Relaxed structures: Mg4AsBr3Cl2

The amount of Cu in Mg4AsBr3Cl2 was varied, by putting it in place of one Mg atom (next to 2 As and 3 Br) in cells of 40, 20 and 10 atoms. In each cell the atoms and the lattice relaxed.

Mg4AsBr3Cl2 (P-62m), relaxed in WC (GPAW):
{"group": "P-62m", "cell": {"a": 7.506, "c": 5.411}, "sites": [["As", "1b", 0, 0, 0.5], ["Br", "3f", 0, 0.3558, 0], ["Cl", "2d", "1/3", "2/3", 0.5], ["Mg", "1a", 0, 0, 0], ["Mg", "3g", 0, 0.3369, 0.5]]}

Mg4AsBr3Cl2 (P-62m), relaxed in PBEsol+U (Quantum ESPRESSO):
{"group": "P-62m", "cell": {"a": 7.5, "c": 5.409}, "sites": [["As", "1b", 0, 0, 0.5], ["Br", "3f", 0, 0.3557, 0], ["Cl", "2d", "1/3", "2/3", 0.5], ["Mg", "1a", 0, 0, 0], ["Mg", "3g", 0, 0.3369, 0.5]]}

Cu substituting for Mg (next to 2 As and 3 Br) in Mg4AsBr3Cl2 (P-62m), 6.25% Cu, spin-polarized, relaxed in r2SCAN (VASP) (doubtful: the cell's symmetry or starting geometry may have kept it from a lower structure):
40
Lattice="-7.5971 0 -5.5446 7.522 0 -5.4344 0.0375 -12.8585 5.4895" pbc="T T T"
As 0.02 -0.002 -8.942
Mg -1.265 -2.222 -8.48
Cl 0.1 -4.352 -8.352
Mg 2.517 -0.002 -8.236
Br -1.217 -2.124 -5.874
Br 2.323 -0.002 -5.678
Mg -3.735 -6.399 -5.56
Br -1.089 -6.195 -5.569
Br -5.054 -4.095 -5.564
Cu 6.954 -0.002 -5.597
Br 2.26 -4.303 -5.505
Br -1.865 -9.834 -5.329
Br 5.695 -3.029 -5.274
Br -4.333 -0.002 -5.276
Mg -0.134 -0.002 -5.122
Mg -1.227 -10.641 -2.99
Cl 0.138 -8.511 -2.862
Mg -1.17 -6.419 -2.856
Cl -3.94 -10.886 -2.848
Mg -5.004 -8.655 -2.817
As -3.687 -6.497 -2.819
As 3.873 -6.366 -2.764
Mg 6.39 -6.444 -2.801
Mg -4.969 -4.338 -2.774
Cl 0.019 -4.199 -2.764
Mg 2.555 -4.208 -2.762
Cl -3.691 -2.21 -2.758
Cl 3.619 -1.977 -2.793
Cl 3.869 -10.653 -2.703
Mg 2.59 -8.525 -2.719
As -0.136 -0.002 -2.458
Mg -1.323 -2.255 -2.137
Mg 2.408 -0.002 -2.036
Br -1.18 -10.739 -0.385
Br -5.017 -8.768 -0.074
Br -1.051 -6.668 -0.079
Mg -3.697 -6.464 -0.071
Br 2.297 -8.56 -0.016
Cl 0.056 -8.664 2.726
Mg -1.286 -10.608 3.352

Cu substituting for Mg (next to 2 As and 3 Br) in Mg4AsBr3Cl2 (P-62m), 6.25% Cu, spin-polarized, relaxed in PBEsol (VASP) (doubtful: the cell's symmetry or starting geometry may have kept it from a lower structure):
40
Lattice="-7.6756 0 -5.4887 7.5886 0 -5.3643 0.0435 -12.7482 5.4265" pbc="T T T"
As -0.001 -0.002 -8.862
Mg -1.289 -2.234 -8.428
Cl 0.16 -4.307 -8.304
Mg 2.508 -0.002 -8.103
Br -1.345 -2.149 -5.836
Br 2.207 -0.002 -5.567
Cu 7.048 -0.002 -5.562
Mg -3.706 -6.347 -5.493
Br -1.066 -6.039 -5.502
Br -5.014 -4.03 -5.495
Br 2.226 -4.331 -5.433
Br -1.991 -9.56 -5.24
Br 5.641 -3.193 -5.178
Br -4.473 -0.002 -5.223
Mg -0.274 -0.002 -5.157
Mg -1.246 -10.519 -3.002
Cl -4 -10.823 -2.868
Cl 0.203 -8.446 -2.877
Mg -5.022 -8.588 -2.796
As -3.652 -6.448 -2.782
Mg -1.123 -6.366 -2.805
Mg -4.976 -4.3 -2.752
Cl 3.632 -1.93 -2.806
Mg 2.656 -8.452 -2.69
Mg 6.509 -6.387 -2.743
As 3.98 -6.305 -2.72
Cl 0.065 -4.151 -2.675
Mg 2.61 -4.165 -2.734
Cl -3.725 -2.149 -2.682
Cl 3.907 -10.603 -2.619
As -0.189 -0.002 -2.476
Mg 2.364 -0.002 -2.069
Mg -1.349 -2.253 -2.034
Br -1.301 -10.604 -0.409
Br -4.97 -8.722 -0.069
Br -1.022 -6.713 -0.076
Mg -3.663 -6.406 -0.066
Br 2.27 -8.422 -0.006
Cl 0.108 -8.601 2.751
Mg -1.306 -10.5 3.392

Cu substituting for Mg (next to 2 As and 3 Br) in Mg4AsBr3Cl2 (P-62m), 12.5% Cu, spin-polarized, relaxed in r2SCAN (VASP):
{"group": "P-62m", "cell": {"a": 7.493, "c": 10.782}, "sites": [["As", "2e", 0, 0, 0.2373], ["Br", "3f", 0, 0.3488, 0], ["Br", "3g", 0, 0.3451, 0.5], ["Cl", "4h", "1/3", "2/3", 0.2527], ["Cu", "1a", 0, 0, 0], ["Mg", "1b", 0, 0, 0.5], ["Mg", "6i", 0, 0.3366, 0.2445]]}

Cu substituting for Mg (next to 2 As and 3 Br) in Mg4AsBr3Cl2 (P-62m), 12.5% Cu, spin-polarized, relaxed in PBEsol (VASP):
{"group": "P-62m", "cell": {"a": 7.497, "c": 10.733}, "sites": [["As", "2e", 0, 0, 0.2386], ["Br", "3f", 0, 0.338, 0], ["Br", "3g", 0, 0.3474, 0.5], ["Cl", "4h", "1/3", "2/3", 0.2508], ["Cu", "1a", 0, 0, 0], ["Mg", "1b", 0, 0, 0.5], ["Mg", "6i", 0, 0.3371, 0.2461]]}

Cu substituting for Mg (next to 2 As and 3 Br) in Mg4AsBr3Cl2 (P-62m), 25% Cu, spin-polarized, relaxed in r2SCAN (VASP):
{"group": "P-62m", "cell": {"a": 7.489, "c": 5.35}, "sites": [["As", "1b", 0, 0, 0.5], ["Br", "3f", 0, 0.6684, 0], ["Cl", "2d", "1/3", "2/3", 0.5], ["Cu", "1a", 0, 0, 0], ["Mg", "3g", 0, 0.6631, 0.5]]}

Cu substituting for Mg (next to 2 As and 3 Br) in Mg4AsBr3Cl2 (P-62m), 25% Cu, spin-polarized, relaxed in PBEsol (VASP):
{"group": "P-62m", "cell": {"a": 7.496, "c": 5.323}, "sites": [["As", "1b", 0, 0, 0.5], ["Br", "3f", 0, 0.6739, 0], ["Cl", "2d", "1/3", "2/3", 0.5], ["Cu", "1a", 0, 0, 0], ["Mg", "3g", 0, 0.6628, 0.5]]}

Cu substituting for Mg (next to 2 As and 3 Br) in Mg4AsBr3Cl2 (P-62m), 25% Cu, spin-polarized, relaxed in PBEsol+U (Quantum ESPRESSO):
{"group": "P-62m", "cell": {"a": 7.522, "c": 5.336}, "sites": [["As", "1b", 0, 0, 0.5], ["Br", "3f", 0, 0.673, 0], ["Cl", "2d", "1/3", "2/3", 0.5], ["Cu", "1a", 0, 0, 0], ["Mg", "3g", 0, 0.6628, 0.5]]}
